Relaxed structures from a DFT study of the aqueous equilibrium [VOCl(OH)(H2O)3]⁺ ⇌ [VO2Cl(H2O)3] + H⁺

They can include metastable forms and fragments. Learned potentials proposed many of the starting structures.

A dissolved species (1 Cl, 7 H, 5 O and 1 V atoms, charge +1, singlet), relaxed in B3LYP-D4 in a continuum of water:
14
pbc="F F F"
V -0.356 0.227 0.829
Cl -0.621 -1.713 1.929
O 0.053 1.559 -0.736
O -1.49 1.084 1.477
O 1.025 -1.019 -0.501
O 1.067 0.86 1.642
O -1.613 -0.459 -0.691
H -1.31 -1.221 -1.214
H 1.673 -0.546 -1.049
H -0.313 1.304 -1.602
H 1.511 -1.755 -0.094
H 0.991 1.774 -0.878
H 1.935 0.505 1.366
H -2.552 -0.601 -0.477

A dissolved species (1 Cl, 5 H, 4 O and 1 V atoms, charge +1, singlet), relaxed in B3LYP-D4 in a continuum of water:
11
pbc="F F F"
V -0.39 -0.125 -0.19
Cl -0.054 -2.119 0.767
O -1.733 -0.197 -0.967
O 0.226 1.493 -0.428
O -1.021 0.475 1.642
O 0.915 -0.741 -1.615
H 1.068 1.765 -0.006
H -1.103 -0.122 2.407
H -0.781 1.361 1.966
H 1.249 -1.654 -1.675
H 1.624 -0.137 -1.901

A dissolved species (1 Cl, 7 H, 5 O and 1 V atoms, charge +1, singlet), relaxed in B3LYP-D4 in a continuum of water:
14
pbc="F F F"
V 0.779 -0.337 -0.455
Cl 2.593 -0.239 0.863
O -0.11 -1.624 0.91
O 1.171 -1.504 -1.416
O -0.11 1.064 1.12
O 1.07 1.06 -1.485
O -1.234 -0.224 -1.067
H -0.679 -1.218 1.587
H -0.567 -2.414 0.573
H -0.844 1.631 0.833
H 0.503 1.645 1.599
H 0.827 1.936 -1.126
H -1.477 0.594 -1.536
H -1.924 -0.372 -0.397

A dissolved species (1 Cl, 5 H, 4 O and 1 V atoms, charge +1, singlet), relaxed in B3LYP-D4 in a continuum of water:
11
pbc="F F F"
V -0.195 -0.4 0.107
Cl 1.484 -1.384 -0.996
O 1.134 -0.21 1.628
O -0.988 -0.074 -1.735
O -1.126 -1.52 0.648
O -0.918 1.106 0.622
H -0.522 -0.287 -2.563
H -0.498 1.959 0.387
H 1.081 0.566 2.215
H -1.516 0.732 -1.88
H 2.065 -0.487 1.567

A dissolved species with 12 outer waters (1 Cl, 31 H, 17 O and 1 V atoms, charge +1, singlet), relaxed in B3LYP-D4 in a continuum of water:
50
pbc="F F F"
V 0.046 -0.305 -2.153
Cl 2.394 -0.275 -1.834
O -0.123 -1.199 -0.404
O -0.05 -1.646 -2.963
O 0.202 1.528 -0.68
O 0.083 0.886 -3.424
O -1.923 0.086 -1.895
H -0.245 -0.782 0.496
H -0.075 -2.219 -0.33
H -0.629 1.885 -0.262
H 0.842 1.422 0.038
H 0.203 1.877 -3.228
H -2.187 1.018 -2.172
H -2.298 -0.056 -0.98
O -2.574 2.595 -2.406
H -1.833 3.024 -2.864
H -2.448 2.827 -1.455
O 0.581 3.36 -2.766
H 1.547 3.298 -2.962
H 0.517 3.06 -1.837
O -0.674 -4.443 2.261
H -0.299 -3.685 2.773
H -1.635 -4.363 2.356
O -1.949 4.303 2.413
H -1.038 4.599 2.569
H -2.218 3.899 3.254
O 0.13 -3.735 -0.257
H 1.113 -3.739 -0.239
H -0.16 -4.037 0.641
O -2.085 2.574 0.279
H -2.052 3.172 1.063
H -2.588 1.775 0.541
O -2.956 -0.035 0.585
H -3.759 -0.529 0.808
H -2.269 -0.288 1.242
O 0.541 -2.278 3.445
H 0.601 -2.229 4.411
H 1.479 -2.329 3.112
O 3.031 -2.452 2.424
H 2.998 -2.679 1.464
H 3.508 -1.609 2.467
O -0.639 -0.324 2.024
H -0.223 -0.99 2.634
H -0.313 0.546 2.302
O 2.839 -3.128 -0.255
H 2.792 -2.315 -0.795
H 3.569 -3.645 -0.632
O 3.211 2.678 -3.247
H 3.899 3.111 -2.718
H 3.115 1.793 -2.848

A dissolved species with 12 outer waters (1 Cl, 31 H, 17 O and 1 V atoms, charge +1, singlet), relaxed in B3LYP-D4 in a continuum of water:
50
pbc="F F F"
V 1.693 -0.18 -0.494
Cl 3.946 -0.572 -0.755
O 1.648 -1.393 1.129
O 1.176 -1.321 -1.462
O 2.443 1.197 1.145
O 1.556 1.234 -1.493
O -0.132 0.359 0.32
H 1.517 -1.039 2.06
H 1.107 -2.231 1.049
H 1.754 1.602 1.71
H 2.999 1.941 0.806
H 1.422 2.179 -1.137
H -0.651 1.073 -0.175
H -0.759 -0.409 0.457
O 0.19 1.785 2.691
H -0.342 2.567 2.898
H -0.215 1.365 1.904
O 3.985 3.215 0.148
H 3.449 3.721 -0.483
H 4.273 3.87 0.803
O -1.535 2.285 -0.742
H -2.229 2.41 -0.051
H -1.985 1.932 -1.553
O -1.642 -4.101 -3.046
H -1.78 -3.156 -2.799
H -2.366 -4.582 -2.617
O -1.684 -1.445 -2.234
H -1.877 -1.542 -1.273
H -0.717 -1.329 -2.249
O -1.786 -1.701 0.522
H -2.522 -1.698 1.152
H -1.215 -2.478 0.745
O -2.56 1.08 -2.946
H -2.31 0.149 -2.727
H -3.525 1.071 -3.036
O 0.85 3.596 -0.704
H -0.091 3.294 -0.691
H 1.077 3.768 0.224
O 0.758 -4.232 -1.672
H 1.086 -3.329 -1.833
H -0.093 -4.27 -2.174
O 0.145 -3.565 0.85
H 0.353 -3.942 -0.051
H 0.232 -4.288 1.489
O -3.335 2.515 1.315
H -3.39 3.405 1.699
H -3.015 1.957 2.042
O 1.214 -0.596 3.616
H 0.842 0.308 3.513
H 2.041 -0.477 4.109
